Relaxed structures from a DFT study of S on As's site at the As core of the perfect 60° dislocation in GaAs (F-43m)

They can include metastable forms and reference structures, such as a clean host or a free molecule. Learned potentials proposed many of the starting structures, and made any amorphous part.

The defect in the dipole's cell (As287Ga288S, charge +1), relaxed in r2SCAN:
576
Lattice="18.9511 -19.7375 -0.8986 22.6495 19.7375 0.508 0 0 16.0337" pbc="T T T"
As 24.821 -0.433 -0.226
As 23.015 -3.708 0.014
Ga 18.342 -2.88 0
Ga 25.322 -2.869 0.016
Ga 23.181 -6.171 0.143
As 16.105 -3.757 0.085
S 11.164 -0.825 0.111
As 20.646 -16.856 0.209
Ga 23.021 -16.018 0.207
As 23.187 -13.554 0.236
As 25.606 -10.272 0.232
Ga 20.927 -9.451 0.223
As 20.874 -6.99 0.164
As 27.959 -6.919 0.209
Ga 16.27 -6.201 0.223
As 30.339 -3.435 0.19
Ga 16.124 -16.035 0.267
As 16.276 -13.581 0.326
Ga 25.549 -12.761 0.254
Ga 18.579 -12.74 0.265
As 18.623 -10.284 0.266
Ga 27.952 -9.438 0.274
Ga 30.301 -5.991 0.274
Ga 14.069 -9.485 0.385
As 14.012 -7.059 0.389
Ga 11.643 -3.127 0.375
As 11.785 -10.292 0.509
Ga 32.881 -2.738 0.495
Ga 9.479 -6.384 0.617
As 7.164 -7.049 0.722
As 9.451 -3.989 0.742
As 40.435 -0.435 0.663
As 33.506 -0.317 0.736
Ga 35.918 0.445 0.693
As 36.463 2.868 0.837
Ga 5.183 -2.852 0.873
Ga 1.206 0.445 1.046
Ga 32.139 3.967 1.006
Ga 34.445 7.039 0.959
As 5.75 -0.431 1.055
Ga 8.175 0.36 1.098
As 8.821 2.765 1.144
As 29.903 3.108 1.142
As 32.131 6.356 1.059
Ga 27.563 7.073 1.24
Ga 29.816 10.277 1.162
Ga 11.349 3.472 1.302
As 11.312 6.01 1.26
Ga 13.653 6.924 1.335
As 13.657 9.444 1.279
As 27.524 9.495 1.256
Ga 25.336 13.59 1.338
Ga 25.445 3.742 1.413
As 18.404 6.151 1.413
As 25.314 6.187 1.354
Ga 20.712 6.982 1.405
As 20.67 9.443 1.378
Ga 16.003 10.271 1.351
Ga 22.975 10.281 1.351
As 23.031 12.739 1.379
As 16.066 12.759 1.355
Ga 18.427 13.556 1.397
As 25.514 16.045 1.415
As 16.251 2.837 1.475
As 23.21 2.86 1.507
Ga 18.559 3.688 1.497
As 18.626 16.021 1.458
Ga 21.001 16.865 1.465
As 14.424 -0.545 1.582
Ga 16.672 0.394 1.659
Ga 23.618 0.422 1.735
As 21.36 -0.44 1.752
As 28.273 -0.358 1.775
As 19.52 -3.716 2.027
Ga 21.796 -2.88 1.988
As 26.605 -3.656 2.065
Ga 14.941 -2.943 2.069
Ga 28.951 -2.77 2.123
Ga 30.27 0.902 2.066
Ga 19.537 -16.019 2.222
Ga 22.037 -12.73 2.242
As 22.092 -10.265 2.23
Ga 24.422 -9.45 2.227
As 17.422 -7.013 2.228
As 24.389 -6.975 2.163
Ga 19.7 -6.171 2.16
Ga 26.717 -6.136 2.188
As 17.202 -16.881 2.258
As 19.709 -13.561 2.262
Ga 15.181 -12.731 2.344
As 29.118 -10.315 2.298
Ga 17.484 -9.461 2.275
As 31.478 -6.886 2.31
As 15.2 -10.295 2.373
Ga 12.864 -6.261 2.404
As 12.747 -3.832 2.4
Ga 10.639 -9.527 2.536
Ga 33.857 -6.122 2.455
As 34.019 -3.637 2.505
As 10.613 -7.125 2.597
Ga 36.456 -2.862 2.569
As 36.977 -0.431 2.686
Ga 39.359 0.422 2.676
Ga 6.074 -6.211 2.752
Ga 8.456 -3.088 2.802
Ga 32.574 0.729 2.784
As 6.16 -3.776 2.853
Ga 35.464 3.788 2.861
As 35.54 6.21 2.942
As 2.293 -0.413 3.037
As 33.173 3.085 2.979
As 9.07 -0.729 3.093
Ga 4.675 0.441 3.068
As 5.205 2.871 3.106
Ga 7.645 3.632 3.148
Ga 30.996 7.112 3.087
As 30.965 9.515 3.144
Ga 28.761 3.902 3.164
As 7.757 6.12 3.165
As 28.718 6.309 3.227
Ga 10.135 6.897 3.244
As 12.672 2.719 3.331
As 24.113 9.456 3.347
Ga 12.488 10.321 3.262
Ga 26.394 10.304 3.277
As 26.427 12.741 3.325
As 26.597 2.913 3.423
Ga 14.995 3.647 3.439
As 14.881 6.129 3.363
As 21.882 6.16 3.415
Ga 17.21 6.971 3.404
Ga 24.162 7.006 3.362
As 17.181 9.446 3.365
Ga 19.511 10.265 3.382
As 19.575 12.731 3.398
Ga 21.905 13.566 3.393
Ga 24.44 16.892 3.435
Ga 13.154 0.257 3.474
As 19.764 2.86 3.527
Ga 22.04 3.704 3.495
As 22.105 16.024 3.457
As 17.885 -0.443 3.719
Ga 20.152 0.413 3.712
Ga 27.042 0.497 3.726
As 24.82 -0.433 3.783
As 23.015 -3.707 4.023
Ga 18.336 -2.876 4.006
Ga 25.322 -2.869 4.025
As 16.099 -3.753 4.096
As 20.647 -16.857 4.216
Ga 23.023 -16.021 4.215
As 23.188 -13.555 4.245
As 25.606 -10.271 4.242
Ga 20.927 -9.451 4.232
As 20.874 -6.99 4.172
As 27.959 -6.918 4.218
Ga 16.268 -6.196 4.23
Ga 23.181 -6.17 4.151
As 30.339 -3.434 4.199
Ga 16.124 -16.035 4.276
As 16.276 -13.581 4.334
Ga 25.55 -12.76 4.264
Ga 18.579 -12.74 4.274
As 18.623 -10.284 4.275
Ga 27.953 -9.436 4.283
Ga 30.302 -5.99 4.283
Ga 14.066 -9.478 4.389
As 14.009 -7.052 4.391
Ga 11.638 -3.012 4.435
As 11.144 -0.638 4.402
As 11.785 -10.29 4.517
Ga 32.881 -2.738 4.503
Ga 9.471 -6.375 4.628
As 7.16 -7.052 4.731
As 40.44 -0.435 4.668
As 33.507 -0.317 4.744
Ga 35.919 0.445 4.702
As 9.471 -3.99 4.753
As 36.463 2.868 4.845
Ga 5.17 -2.855 4.884
Ga 1.213 0.444 5.049
Ga 32.138 3.968 5.015
Ga 34.444 7.041 4.967
As 5.722 -0.44 5.077
Ga 8.14 0.342 5.07
As 8.824 2.751 5.149
As 32.131 6.357 5.067
As 29.903 3.108 5.151
Ga 27.562 7.072 5.248
Ga 29.813 10.276 5.171
Ga 11.356 3.464 5.292
As 11.315 6.01 5.267
Ga 13.653 6.93 5.343
As 13.659 9.449 5.288
As 27.522 9.493 5.265
Ga 25.333 13.588 5.347
Ga 25.444 3.742 5.422
As 18.407 6.156 5.421
As 25.313 6.187 5.362
Ga 20.714 6.985 5.414
As 20.671 9.445 5.386
Ga 16.005 10.274 5.36
Ga 22.975 10.281 5.36
As 23.03 12.738 5.388
As 16.067 12.762 5.364
Ga 18.428 13.558 5.405
As 25.506 16.041 5.425
As 16.255 2.842 5.482
As 23.208 2.861 5.515
Ga 18.559 3.692 5.507
As 18.628 16.022 5.466
Ga 21.003 16.866 5.471
As 14.451 -0.533 5.572
Ga 16.681 0.396 5.685
Ga 23.615 0.422 5.742
As 21.355 -0.439 5.76
As 28.272 -0.358 5.784
As 19.516 -3.713 6.033
Ga 21.793 -2.879 5.995
As 26.604 -3.655 6.074
Ga 14.933 -2.926 6.082
Ga 28.95 -2.77 6.131
Ga 30.269 0.902 6.075
Ga 19.537 -16.021 6.229
Ga 22.038 -12.731 6.25
As 22.092 -10.266 6.238
Ga 24.422 -9.451 6.235
As 17.419 -7.011 6.235
As 24.388 -6.975 6.172
Ga 19.697 -6.169 6.167
Ga 26.716 -6.136 6.198
As 17.203 -16.882 6.266
As 19.709 -13.563 6.27
As 29.118 -10.315 6.307
Ga 17.482 -9.459 6.283
As 31.478 -6.885 6.319
Ga 15.18 -12.728 6.351
As 15.198 -10.292 6.378
Ga 12.869 -6.269 6.417
As 12.753 -3.854 6.404
Ga 10.637 -9.526 6.544
Ga 33.857 -6.121 6.464
As 34.02 -3.636 6.514
As 10.613 -7.126 6.602
Ga 36.458 -2.861 6.577
As 36.98 -0.431 6.694
Ga 39.364 0.421 6.683
Ga 6.071 -6.211 6.76
Ga 8.457 -3.094 6.798
Ga 32.573 0.729 6.792
As 6.158 -3.779 6.859
Ga 35.464 3.788 6.869
As 35.54 6.211 6.95
As 33.173 3.085 6.987
As 9.056 -0.728 7.092
As 2.28 -0.414 7.051
Ga 4.654 0.44 7.079
As 5.205 2.867 7.114
Ga 7.648 3.626 7.147
Ga 30.995 7.112 7.095
Ga 28.76 3.901 7.173
As 7.758 6.116 7.172
As 28.717 6.308 7.235
Ga 10.136 6.896 7.249
As 30.964 9.514 7.152
As 12.668 2.713 7.33
Ga 12.488 10.323 7.271
Ga 26.393 10.303 7.285
As 26.425 12.739 7.334
As 26.595 2.912 7.432
Ga 14.99 3.645 7.441
As 14.879 6.128 7.369
As 21.882 6.16 7.423
Ga 17.209 6.971 7.411
Ga 24.161 7.006 7.371
As 17.181 9.447 7.373
As 24.112 9.455 7.356
Ga 19.511 10.265 7.39
As 19.574 12.731 7.407
Ga 21.903 13.565 7.402
Ga 24.435 16.89 7.445
Ga 13.145 0.246 7.451
As 19.765 2.86 7.535
Ga 22.04 3.705 7.505
As 22.101 16.023 7.466
As 17.896 -0.442 7.736
Ga 20.157 0.414 7.727
Ga 27.039 0.497 7.734
As 24.817 -0.433 7.792
As 23.013 -3.706 8.03
Ga 18.337 -2.876 8.016
Ga 25.32 -2.869 8.033
As 16.101 -3.751 8.102
As 20.646 -16.858 8.226
Ga 23.023 -16.023 8.222
As 25.606 -10.273 8.25
Ga 20.926 -9.45 8.239
As 20.872 -6.989 8.18
As 27.959 -6.92 8.227
Ga 16.267 -6.193 8.239
Ga 23.179 -6.17 8.159
As 30.339 -3.435 8.208
Ga 16.124 -16.035 8.283
As 16.275 -13.58 8.341
As 23.188 -13.557 8.253
Ga 25.551 -12.763 8.27
Ga 18.578 -12.739 8.281
As 18.622 -10.283 8.282
Ga 27.953 -9.439 8.292
Ga 30.301 -5.991 8.292
Ga 14.068 -9.483 8.399
As 14.012 -7.06 8.402
Ga 11.643 -3.02 8.425
As 11.137 -0.647 8.402
As 11.785 -10.292 8.524
Ga 32.881 -2.738 8.512
Ga 9.471 -6.376 8.632
As 7.16 -7.054 8.738
As 40.437 -0.436 8.68
Ga 35.92 0.444 8.709
As 9.472 -3.992 8.754
As 33.508 -0.317 8.752
Ga 5.167 -2.858 8.887
As 36.463 2.868 8.853
Ga 32.138 3.967 9.023
Ga 34.444 7.039 8.975
As 5.714 -0.442 9.085
Ga 8.131 0.339 9.066
Ga 1.209 0.444 9.063
As 32.131 6.356 9.075
As 8.821 2.747 9.154
As 29.902 3.107 9.159
Ga 29.812 10.275 9.179
Ga 11.353 3.459 9.289
As 11.314 6.006 9.273
Ga 13.651 6.928 9.349
Ga 27.561 7.071 9.257
As 13.658 9.447 9.296
As 27.521 9.491 9.273
Ga 25.443 3.741 9.431
As 18.405 6.154 9.429
As 25.312 6.186 9.371
Ga 20.712 6.983 9.423
As 20.669 9.444 9.395
Ga 16.004 10.273 9.369
Ga 22.974 10.28 9.368
As 23.028 12.737 9.396
As 16.066 12.761 9.373
Ga 18.427 13.558 9.415
Ga 25.331 13.587 9.355
As 25.503 16.04 9.434
As 16.251 2.839 9.487
As 23.207 2.86 9.524
Ga 18.555 3.69 9.514
As 18.626 16.022 9.475
Ga 21.001 16.865 9.482
As 14.439 -0.54 9.578
Ga 16.67 0.392 9.691
As 21.355 -0.439 9.774
As 28.272 -0.359 9.791
Ga 23.614 0.421 9.754
As 19.518 -3.714 10.042
Ga 21.794 -2.879 10.005
As 26.603 -3.656 10.082
Ga 14.934 -2.926 10.088
Ga 28.95 -2.771 10.139
Ga 30.27 0.901 10.081
Ga 19.536 -16.02 10.237
As 22.091 -10.265 10.245
Ga 24.421 -9.451 10.243
As 17.42 -7.012 10.243
As 24.388 -6.975 10.179
Ga 19.698 -6.17 10.176
Ga 26.716 -6.136 10.205
As 17.202 -16.881 10.274
As 19.709 -13.562 10.278
Ga 22.037 -12.73 10.257
As 29.118 -10.321 10.316
Ga 17.483 -9.459 10.292
As 31.478 -6.888 10.328
Ga 15.181 -12.731 10.36
As 15.199 -10.296 10.388
Ga 12.869 -6.273 10.423
As 12.754 -3.859 10.401
Ga 33.856 -6.123 10.473
As 34.019 -3.638 10.523
Ga 10.638 -9.53 10.551
As 10.614 -7.131 10.606
Ga 36.456 -2.862 10.586
As 36.977 -0.432 10.703
Ga 39.36 0.422 10.693
Ga 6.07 -6.215 10.765
Ga 8.452 -3.103 10.794
Ga 32.573 0.729 10.799
As 6.154 -3.782 10.865
Ga 35.464 3.787 10.877
As 33.172 3.084 10.995
As 35.54 6.21 10.958
As 9.048 -0.735 11.089
As 2.283 -0.414 11.064
Ga 4.662 0.439 11.089
As 5.203 2.866 11.124
Ga 7.644 3.625 11.147
Ga 30.995 7.11 11.103
Ga 28.76 3.9 11.181
As 7.758 6.113 11.181
As 28.717 6.307 11.243
As 30.963 9.512 11.16
As 12.665 2.711 11.335
Ga 10.137 6.888 11.257
Ga 12.488 10.318 11.28
Ga 26.392 10.301 11.293
As 26.423 12.737 11.342
As 26.596 2.912 11.44
Ga 14.988 3.641 11.447
As 14.877 6.124 11.377
As 21.88 6.158 11.432
Ga 17.207 6.968 11.419
Ga 24.16 7.004 11.379
As 17.18 9.444 11.382
As 24.111 9.454 11.365
Ga 19.51 10.263 11.399
As 19.573 12.729 11.416
Ga 21.903 13.564 11.411
Ga 13.135 0.248 11.454
As 19.76 2.858 11.544
Ga 22.037 3.703 11.513
As 22.101 16.023 11.476
Ga 24.435 16.89 11.454
As 17.882 -0.446 11.746
Ga 20.148 0.412 11.738
Ga 27.042 0.496 11.743
As 24.82 -0.433 11.8
As 23.015 -3.707 12.039
Ga 18.337 -2.879 12.025
Ga 25.321 -2.869 12.042
As 16.1 -3.753 12.109
As 20.645 -16.856 12.234
Ga 23.021 -16.019 12.23
Ga 20.926 -9.451 12.248
As 20.873 -6.99 12.188
As 27.958 -6.92 12.234
Ga 16.268 -6.196 12.248
Ga 23.18 -6.171 12.168
As 30.338 -3.435 12.216
Ga 16.124 -16.035 12.292
As 23.187 -13.554 12.261
Ga 25.549 -12.762 12.278
Ga 18.578 -12.739 12.29
As 18.623 -10.284 12.291
As 25.606 -10.273 12.257
Ga 27.952 -9.439 12.299
Ga 30.301 -5.992 12.3
As 16.276 -13.581 12.351
Ga 14.069 -9.488 12.408
As 14.014 -7.064 12.408
Ga 11.647 -3.024 12.414
As 11.125 -0.653 12.401
As 11.785 -10.293 12.533
Ga 32.88 -2.738 12.52
Ga 9.473 -6.389 12.636
As 7.16 -7.056 12.744
As 9.48 -4.003 12.744
As 40.435 -0.435 12.689
Ga 35.918 0.445 12.718
As 33.506 -0.317 12.761
Ga 5.168 -2.86 12.892
As 36.463 2.868 12.862
Ga 32.138 3.967 13.032
Ga 34.444 7.038 12.984
As 5.723 -0.445 13.106
Ga 8.148 0.345 13.056
Ga 1.206 0.445 13.072
As 32.131 6.355 13.084
As 8.816 2.749 13.164
As 29.903 3.107 13.167
Ga 29.813 10.272 13.186
Ga 11.341 3.44 13.294
As 11.313 5.993 13.286
Ga 27.561 7.07 13.265
As 13.656 9.441 13.306
As 27.521 9.491 13.281
Ga 25.444 3.741 13.438
As 18.401 6.149 13.437
As 25.312 6.186 13.379
Ga 13.649 6.919 13.358
Ga 20.71 6.98 13.432
As 20.668 9.441 13.403
Ga 16.002 10.269 13.377
Ga 22.973 10.279 13.377
As 23.028 12.736 13.405
As 16.065 12.757 13.382
Ga 18.426 13.556 13.423
Ga 25.332 13.585 13.363
As 25.504 16.039 13.443
As 16.244 2.83 13.495
As 23.208 2.859 13.532
Ga 18.551 3.684 13.524
As 18.626 16.02 13.484
Ga 21.001 16.865 13.491
As 14.409 -0.551 13.599
Ga 16.655 0.384 13.704
As 21.359 -0.441 13.779
As 28.273 -0.359 13.8
Ga 23.617 0.421 13.761
Ga 21.796 -2.881 14.013
As 19.519 -3.716 14.05
As 26.605 -3.656 14.09
Ga 14.947 -2.932 14.099
Ga 28.95 -2.771 14.148
Ga 30.27 0.901 14.091
Ga 19.536 -16.019 14.246
As 24.389 -6.975 14.188
Ga 19.7 -6.171 14.185
Ga 26.716 -6.136 14.213
As 17.202 -16.881 14.283
As 19.709 -13.561 14.287
Ga 22.037 -12.73 14.266
As 22.092 -10.265 14.254
As 29.118 -10.318 14.323
Ga 17.483 -9.461 14.3
Ga 24.422 -9.451 14.251
As 17.421 -7.014 14.252
As 31.477 -6.888 14.335
Ga 15.181 -12.731 14.37
As 15.199 -10.295 14.399
Ga 12.872 -6.29 14.43
As 12.763 -3.871 14.387
Ga 33.856 -6.123 14.481
As 34.018 -3.637 14.531
Ga 10.638 -9.532 14.561
As 10.612 -7.131 14.616
Ga 36.456 -2.862 14.594
As 36.976 -0.431 14.711
Ga 39.359 0.422 14.702
Ga 6.076 -6.215 14.773
Ga 8.467 -3.139 14.785
Ga 32.573 0.729 14.809
As 6.158 -3.777 14.872
Ga 35.464 3.787 14.886
As 33.173 3.085 15.004
As 35.54 6.21 14.967
As 9.036 -0.744 15.127
As 2.281 -0.413 15.071
Ga 4.655 0.446 15.098
As 5.201 2.871 15.131
Ga 30.996 7.11 15.112
Ga 7.641 3.628 15.162
Ga 28.761 3.9 15.189
As 7.756 6.116 15.189
As 30.963 9.512 15.168
As 28.717 6.308 15.252
Ga 10.135 6.892 15.263
Ga 12.487 10.319 15.287
Ga 26.395 10.303 15.302
As 12.629 2.678 15.369
As 26.596 2.912 15.448
As 14.866 6.102 15.387
As 21.882 6.159 15.44
Ga 17.2 6.954 15.428
Ga 24.161 7.006 15.387
As 17.175 9.434 15.39
As 24.113 9.455 15.373
Ga 19.506 10.258 15.407
As 19.572 12.725 15.424
As 26.427 12.74 15.35
Ga 21.902 13.562 15.419
Ga 13.189 0.25 15.533
Ga 14.981 3.613 15.463
Ga 22.04 3.704 15.521
As 22.102 16.022 15.484
Ga 24.436 16.89 15.463
As 19.764 2.858 15.551
As 17.893 -0.447 15.745
Ga 20.157 0.413 15.742
Ga 27.042 0.497 15.751
